Relaxed crystal structures

Sc6Se5S (C2/m), relaxed in r2SCAN:
{"group": "C2/m", "cell": {"a": 6.66, "b": 11.541, "c": 6.645, "beta": 109.28}, "sites": [["Sc", "4i", 0.2768, 0, 0.7315], ["Sc", "8j", 0.2259, 0.3499, 0.729], ["Se", "2a", 0, 0, 0], ["Se", "4g", 0, 0.3277, 0], ["Se", "4h", 0, 0.166, 0.5], ["S", "2d", 0, 0.5, 0.5]]}

Sc6Te5S (C2/m), relaxed in r2SCAN:
{"group": "C2/m", "cell": {"a": 7.118, "b": 12.322, "c": 7.059, "beta": 109.41}, "sites": [["Sc", "4i", 0.2936, 0, 0.7241], ["Sc", "8j", 0.2129, 0.3587, 0.7174], ["Te", "2a", 0, 0, 0], ["Te", "4g", 0, 0.3249, 0], ["Te", "4h", 0, 0.1654, 0.5], ["S", "2d", 0, 0.5, 0.5]]}

Y6Te5S (C2/m), relaxed in r2SCAN:
{"group": "C2/m", "cell": {"a": 7.477, "b": 12.913, "c": 7.416, "beta": 109.38}, "sites": [["Y", "4i", 0.288, 0, 0.7291], ["Y", "8j", 0.2176, 0.3543, 0.7206], ["Te", "2a", 0, 0, 0], ["Te", "4g", 0, 0.3229, 0], ["Te", "4h", 0, 0.1644, 0.5], ["S", "2d", 0, 0.5, 0.5]]}

Sc6TeSe5 (C2/m), relaxed in r2SCAN:
{"group": "C2/m", "cell": {"a": 6.782, "b": 11.762, "c": 6.778, "beta": 109.57}, "sites": [["Sc", "4i", 0.2372, 0, 0.7641], ["Sc", "8j", 0.267, 0.3256, 0.7743], ["Se", "2a", 0, 0, 0], ["Se", "4g", 0, 0.3411, 0], ["Se", "4h", 0, 0.1687, 0.5], ["Te", "2d", 0, 0.5, 0.5]]}

Y6Se5S (C2/m), relaxed in r2SCAN:
{"group": "C2/m", "cell": {"a": 7.024, "b": 12.164, "c": 7.016, "beta": 109.31}, "sites": [["Y", "4i", 0.2695, 0, 0.7356], ["Y", "8j", 0.2314, 0.3451, 0.7322], ["Se", "2a", 0, 0, 0], ["Se", "4g", 0, 0.3271, 0], ["Se", "4h", 0, 0.1656, 0.5], ["S", "2d", 0, 0.5, 0.5]]}

Y6Te5Se (C2/m), relaxed in r2SCAN:
{"group": "C2/m", "cell": {"a": 7.502, "b": 12.98, "c": 7.469, "beta": 109.31}, "sites": [["Y", "4i", 0.2792, 0, 0.7354], ["Y", "8j", 0.2246, 0.3491, 0.7267], ["Te", "2a", 0, 0, 0], ["Te", "4g", 0, 0.3239, 0], ["Te", "4h", 0, 0.1644, 0.5], ["Se", "2d", 0, 0.5, 0.5]]}
